Relaxed surfaces of ZrTc (Pm-3m)

Miller indices refer to the conventional cell with roughly a = 3.3 Å. A slab's termination, or an adsorbate's site, needn't be the most stable one. Unless it was free, the lattice is the bulk crystal's, which may come from another functional.

A (110) slab (4 Tc and 4 Zr atoms), relaxed in RPBE:
8
Lattice="3.3071 0 0 0 4.677 0 0 0 22.0155" pbc="T T F"
Tc 1.654 0 7.6
Zr 0 2.338 7.559
Zr 0 0 9.841
Tc 1.654 2.338 9.811
Tc 1.654 0 12.205
Zr 0 2.338 12.175
Tc 1.654 2.338 14.415
Zr 0 0 14.456

A (110) slab with C added as an adsorbate (1 C, 16 Tc and 16 Zr atoms), relaxed in RPBE with the first 16 atoms held:
33
Lattice="6.6142 4.677 0 -6.6142 4.677 0 0 0 22.0155" pbc="T T F"
Zr -3.307 2.338 6.309
Zr 0 2.338 6.309
Zr 3.307 2.338 6.309
Zr 0 7.015 6.309
Tc -4.961 4.677 6.35
Tc -1.654 4.677 6.35
Tc 1.654 4.677 6.35
Tc 4.961 4.677 6.35
Zr 0 0 8.591
Tc -1.654 2.338 8.561
Tc 1.654 2.338 8.561
Zr -3.307 4.677 8.591
Zr 0 4.677 8.591
Zr 3.307 4.677 8.591
Tc -1.654 7.015 8.561
Tc 1.654 7.015 8.561
Zr 0 2.339 10.938
Zr -3.268 7.016 10.871
Zr 0 7.016 10.919
Zr 3.268 7.015 10.871
Tc -4.96 4.692 10.968
Tc -1.654 4.662 10.968
Tc 1.655 4.662 10.968
Tc 4.96 4.692 10.968
Tc -1.898 2.339 13.201
Tc 1.897 2.339 13.201
Zr -3.306 4.678 13.238
Zr 0.001 4.71 13.216
Zr 3.308 4.675 13.239
Tc -1.685 7.016 13.19
Tc 1.688 7.016 13.19
Zr 0.001 9.321 13.216
C -0.001 2.339 13.522

A (110) slab with C added as an adsorbate (1 C, 16 Tc and 16 Zr atoms), relaxed in RPBE with the first 16 atoms held:
33
Lattice="6.6142 4.677 0 -6.6142 4.677 0 0 0 22.0155" pbc="T T F"
Zr -3.307 2.338 6.309
Zr 0 2.338 6.309
Zr 3.307 2.338 6.309
Zr 0 7.015 6.309
Tc -4.961 4.677 6.35
Tc -1.654 4.677 6.35
Tc 1.654 4.677 6.35
Tc 4.961 4.677 6.35
Zr 0 0 8.591
Tc -1.654 2.338 8.561
Tc 1.654 2.338 8.561
Zr -3.307 4.677 8.591
Zr 0 4.677 8.591
Zr 3.307 4.677 8.591
Tc -1.654 7.015 8.561
Tc 1.654 7.015 8.561
Zr -3.307 2.338 10.903
Zr 0.03 2.338 10.898
Zr 3.307 2.338 10.934
Zr -0.03 7.015 10.898
Tc -4.959 4.662 10.968
Tc -1.655 4.662 10.968
Tc 1.655 4.691 10.967
Tc 4.959 4.691 10.967
Tc -1.7 2.338 13.222
Tc 1.599 2.337 13.156
Zr 0 4.676 13.222
Tc -1.599 7.014 13.156
Tc 1.7 7.015 13.222
Zr 0 9.353 13.222
Zr 3.307 4.619 13.263
Zr -3.307 4.734 13.263
C -3.307 2.341 14.254

A (110) slab with CH3 added as an adsorbate (1 C, 3 H, 16 Tc and 16 Zr atoms), relaxed in RPBE with the first 16 atoms held:
36
Lattice="6.6142 4.677 0 -6.6142 4.677 0 0 0 22.0155" pbc="T T F"
Zr -3.307 2.338 6.309
Zr 0 2.338 6.309
Zr 3.307 2.338 6.309
Zr 0 7.015 6.309
Tc -4.961 4.677 6.35
Tc -1.654 4.677 6.35
Tc 1.654 4.677 6.35
Tc 4.961 4.677 6.35
Zr 0 0 8.591
Tc -1.654 2.338 8.561
Tc 1.654 2.338 8.561
Zr -3.307 4.677 8.591
Zr 0 4.677 8.591
Zr 3.307 4.677 8.591
Tc -1.654 7.015 8.561
Tc 1.654 7.015 8.561
Zr -3.303 2.343 10.923
Zr -0.001 2.329 10.931
Tc -1.638 4.67 10.943
Tc 4.945 4.67 10.943
Zr -3.307 7.006 10.931
Zr -0.004 7.02 10.924
Tc -4.961 4.682 10.967
Tc 1.654 4.67 10.963
Tc -1.661 2.357 13.149
Tc -1.647 7.034 13.149
Tc 1.654 6.963 13.146
Tc 1.653 2.299 13.221
Zr -6.594 4.666 13.245
Zr -3.328 4.665 13.244
Zr -0.01 4.657 13.189
Zr 3.316 4.658 13.188
C -4.961 5.633 15.1
H -5.837 5.073 15.515
H -4.087 5.069 15.514
H 1.656 1.902 15.676

A (110) slab with CH3 added as an adsorbate (1 C, 3 H, 16 Tc and 16 Zr atoms), relaxed in RPBE with the first 16 atoms held:
36
Lattice="6.6142 4.677 0 -6.6142 4.677 0 0 0 22.0155" pbc="T T F"
Zr -3.307 2.338 6.309
Zr 0 2.338 6.309
Zr 3.307 2.338 6.309
Zr 0 7.015 6.309
Tc -4.961 4.677 6.35
Tc -1.654 4.677 6.35
Tc 1.654 4.677 6.35
Tc 4.961 4.677 6.35
Zr 0 0 8.591
Tc -1.654 2.338 8.561
Tc 1.654 2.338 8.561
Zr -3.307 4.677 8.591
Zr 0 4.677 8.591
Zr 3.307 4.677 8.591
Tc -1.654 7.015 8.561
Tc 1.654 7.015 8.561
Zr -3.299 2.341 10.9
Zr 0 2.327 10.918
Zr 3.298 2.34 10.9
Zr 0 7.026 10.938
Tc -4.957 4.666 10.956
Tc -1.653 4.685 10.969
Tc 1.653 4.685 10.969
Tc 4.957 4.666 10.956
Tc -1.698 2.338 13.144
Tc 1.698 2.337 13.144
Zr 0.001 0.044 13.247
Zr 0 4.607 13.193
Zr -3.322 4.676 13.209
Zr 3.322 4.676 13.208
Tc -1.616 7.044 13.247
Tc 1.617 7.044 13.247
C 0.002 7.407 14.865
H -0.883 6.788 15.228
H 0.882 6.785 15.233
H 0.002 8.305 15.522
